Relaxed surfaces of Sc15Hf7Al13C28 (R3)

Miller indices refer to the conventional cell with roughly a = 8.9 Å, c = 33.8 Å. A slab's termination, or an adsorbate's site, needn't be the most stable one. Unless it was free, the lattice is the bulk crystal's, which may come from another functional.

A (0001) slab (13 Al, 28 C, 7 Hf and 15 Sc atoms), relaxed in RPBE with the first 21 atoms held:
63
Lattice="8.9928 0 0 -4.4964 7.788 0 0 0 24.6473" pbc="T T F"
C 0 0 10.984
C 5.765 1.104 10.997
C 2.57 2.244 10.997
C -0.651 3.307 10.973
C 5.154 4.441 10.997
C 1.958 5.571 10.973
C -1.307 6.698 10.973
Hf 3.873 0.735 12.347
Hf 0.634 1.86 12.335
Hf 6.42 2.987 12.347
Hf 3.196 4.066 12.347
Sc 0 5.192 12.342
Hf -3.203 6.309 12.335
Hf 2.569 7.407 12.335
C 1.93 0.351 13.687
C 7.724 1.496 13.687
C 4.496 2.596 13.68
C 1.314 3.68 13.717
C -1.967 4.81 13.717
C 3.835 5.941 13.687
C 0.653 7.086 13.717
Hf 0 0 7.075
Al 5.77 1.126 7.582
Al 2.587 2.228 7.582
Al -0.65 3.348 7.587
Al 5.132 4.434 7.582
Al 1.922 5.551 7.587
Al -1.272 6.677 7.587
C 3.853 0.739 7.963
C 0.639 1.833 7.97
C 6.427 2.968 7.963
C 3.209 4.082 7.963
C 0 5.192 7.973
C -3.228 6.318 7.97
C 2.59 7.424 7.97
Sc 1.912 0.373 9.77
Sc 7.714 1.469 9.77
Sc 4.496 2.596 9.788
Sc 1.285 3.729 9.791
Sc -1.909 4.811 9.791
Sc 3.864 5.946 9.77
Sc 0.625 7.036 9.791
Sc 0 0 14.928
Sc 5.787 1.119 14.934
Sc 2.571 2.217 14.934
Sc -0.638 3.345 14.923
Sc 5.13 4.453 14.934
Sc 1.919 5.563 14.923
Sc -1.281 6.668 14.923
C 3.853 0.743 16.7
C 0.644 1.852 16.69
C 6.423 2.965 16.7
C 3.213 4.08 16.7
C 0 5.192 16.678
C -3.215 6.305 16.69
C 2.571 7.42 16.69
Al 1.927 0.367 17.116
Al 7.711 1.485 17.116
Al 4.496 2.596 17.125
Al 1.285 3.708 17.105
Al -1.928 4.821 17.105
Al 3.851 5.936 17.116
Al 0.643 7.047 17.105

A (0001) slab with C added as an adsorbate (13 Al, 29 C, 7 Hf and 15 Sc atoms), relaxed in RPBE with the first 42 atoms held:
64
Lattice="8.9928 0 0 -4.4964 7.788 0 0 0 24.6473" pbc="T T F"
Al 1.927 0.367 6.282
Al 7.711 1.485 6.282
Al 4.496 2.596 6.272
Al 1.285 3.708 6.293
Al -1.928 4.821 6.293
Al 3.851 5.936 6.282
Al 0.643 7.047 6.293
C 3.853 0.743 6.697
C 0.644 1.852 6.707
C 6.423 2.965 6.697
C 3.213 4.08 6.697
C 0 5.192 6.719
C -3.215 6.305 6.707
C 2.571 7.42 6.707
Sc 0 0 8.47
Sc 5.787 1.119 8.463
Sc 2.571 2.217 8.463
Sc -0.638 3.345 8.474
Sc 5.13 4.453 8.463
Sc 1.919 5.563 8.474
Sc -1.281 6.668 8.474
C 1.93 0.351 9.711
C 7.724 1.496 9.711
C 4.496 2.596 9.718
C 1.314 3.68 9.681
C -1.967 4.81 9.681
C 3.835 5.941 9.711
C 0.653 7.086 9.681
Hf 3.873 0.735 11.05
Hf 0.634 1.86 11.062
Hf 6.42 2.987 11.05
Hf 3.196 4.066 11.05
Sc 0 5.192 11.055
Hf -3.203 6.309 11.062
Hf 2.569 7.407 11.062
C 0 0 12.414
C 5.765 1.104 12.4
C 2.57 2.244 12.4
C -0.651 3.307 12.424
C 5.154 4.441 12.4
C 1.958 5.571 12.424
C -1.307 6.698 12.424
Sc 7.706 1.47 13.642
Sc 1.279 3.719 13.629
Sc 1.919 0.358 13.681
Sc 4.516 2.627 13.652
Sc -1.921 4.833 13.651
Sc 3.877 5.94 13.677
Sc 0.598 7.027 13.656
C -3.246 6.343 15.171
C 0.667 1.87 15.403
C 6.436 2.945 15.393
C 3.252 4.086 15.448
C 0.002 5.176 15.385
C 2.551 7.399 15.409
C 3.84 0.714 15.455
Al 5.764 1.106 15.832
Al 2.603 2.239 15.839
Al -0.643 3.339 15.822
Al 1.92 5.528 15.82
Al 5.175 4.386 16.015
Al -1.229 6.639 16.015
Hf 8.976 0.023 16.313
C -3.11 6.182 16.682

A (0001) slab with C added as an adsorbate (13 Al, 29 C, 7 Hf and 15 Sc atoms), relaxed in RPBE with the first 42 atoms held:
64
Lattice="8.9928 0 0 -4.4964 7.788 0 0 0 24.6473" pbc="T T F"
Hf 0 0 5.825
Al 5.77 1.126 6.332
Al 2.587 2.228 6.332
Al -0.65 3.348 6.337
Al 5.132 4.434 6.332
Al 1.922 5.551 6.337
Al -1.272 6.677 6.337
C 3.853 0.739 6.713
C 0.639 1.833 6.72
C 6.427 2.968 6.713
C 3.209 4.082 6.713
C 0 5.192 6.723
C -3.228 6.318 6.72
C 2.59 7.424 6.72
Sc 1.912 0.373 8.52
Sc 7.714 1.469 8.52
Sc 4.496 2.596 8.538
Sc 1.285 3.729 8.541
Sc -1.909 4.811 8.541
Sc 3.864 5.946 8.52
Sc 0.625 7.036 8.541
C 0 0 9.734
C 5.765 1.104 9.747
C 2.57 2.244 9.747
C -0.651 3.307 9.723
C 5.154 4.441 9.747
C 1.958 5.571 9.723
C -1.307 6.698 9.723
Hf 3.873 0.735 11.097
Hf 0.634 1.86 11.085
Hf 6.42 2.987 11.097
Hf 3.196 4.066 11.097
Sc 0 5.192 11.092
Hf -3.203 6.309 11.085
Hf 2.569 7.407 11.085
C 1.93 0.351 12.437
C 7.724 1.496 12.437
C 4.496 2.596 12.43
C 3.835 5.941 12.437
C 1.314 3.68 12.467
C -1.967 4.81 12.467
C 0.653 7.086 12.467
Sc 5.818 1.119 13.678
Sc 2.594 2.219 13.674
Sc -0.652 3.359 13.664
Sc 5.13 4.454 13.677
Sc 1.902 5.539 13.667
Sc -1.295 6.694 13.668
Sc 4.491 7.77 13.668
C 0.643 1.849 15.143
C 3.852 0.751 15.484
C 6.428 2.974 15.476
C 3.213 4.071 15.482
C -0.006 5.189 15.466
C -3.224 6.311 15.47
C 2.575 7.419 15.478
Al 4.503 2.598 15.896
Al -1.934 4.829 15.874
Al 3.847 5.931 15.886
Al 0.642 7.048 15.861
Al 1.998 0.289 16.029
Al 7.6 1.468 16.033
Al 1.32 3.814 16.024
C 0.637 1.852 16.531
